Relaxed surfaces of ZrSi2 (Cmcm)

Miller indices refer to the conventional cell with roughly a = 3.7 Å, b = 14.8 Å, c = 3.7 Å. A slab's termination, or an adsorbate's site, needn't be the most stable one. Unless it was free, the lattice is the bulk crystal's, which may come from another functional.

A (010) slab (4 Si and 2 Zr atoms), relaxed in r2SCAN:
6
Lattice="3.6666 0 0 0 3.6869 0 0 0 20.8973" pbc="T T F"
Si 0.917 0 7.799
Zr 2.75 1.843 8.316
Si 2.75 0 10.446
Si 0.917 1.843 10.451
Zr 0.917 0 12.582
Si 2.75 1.843 13.099

A (010) slab with H added as an adsorbate (1 H, 8 Si and 4 Zr atoms), relaxed in r2SCAN with the first 8 atoms held:
13
Lattice="3.6666 3.6869 0 -3.6666 3.6869 0 0 0 20.8973" pbc="T T F"
Si -2.75 3.687 6.549
Si 0.917 3.687 6.549
Zr -0.917 1.843 7.066
Zr -0.917 5.53 7.066
Si 0.917 1.843 9.201
Si -0.917 3.687 9.196
Si 2.75 3.687 9.196
Si 0.917 5.53 9.201
Zr -2.75 3.687 11.344
Zr 0.917 3.687 11.344
Si -0.917 1.843 11.622
Si -0.917 5.53 12.392
H -0.917 5.53 13.905

A (010) slab with N added as an adsorbate (1 N, 8 Si and 4 Zr atoms), relaxed in r2SCAN with the first 8 atoms held:
13
Lattice="3.6666 3.6869 0 -3.6666 3.6869 0 0 0 20.8973" pbc="T T F"
Si -2.75 3.687 6.549
Si 0.917 3.687 6.549
Zr -0.917 1.843 7.066
Zr -0.917 5.53 7.066
Si 0.917 1.843 9.201
Si -0.917 3.687 9.196
Si 2.75 3.687 9.196
Si 0.917 5.53 9.201
Zr -2.751 3.642 11.326
Zr 0.916 3.732 11.326
Si -0.781 1.843 12.294
Si -1.05 5.53 12.314
N 0.917 1.843 12.733

A (010) slab (8 Si and 4 Zr atoms), relaxed in r2SCAN with the first 8 atoms held:
12
Lattice="3.6666 3.6869 0 -3.6666 3.6869 0 0 0 20.8973" pbc="T T F"
Si -2.75 3.687 6.549
Si 0.917 3.687 6.549
Zr -0.917 1.843 7.066
Zr -0.917 5.53 7.066
Si 0.917 1.843 9.201
Si -0.917 3.687 9.196
Si 2.75 3.687 9.196
Si 0.917 5.53 9.201
Zr -2.748 3.685 11.339
Zr 0.918 3.689 11.339
Si -0.913 1.843 11.825
Si -0.917 5.53 11.837
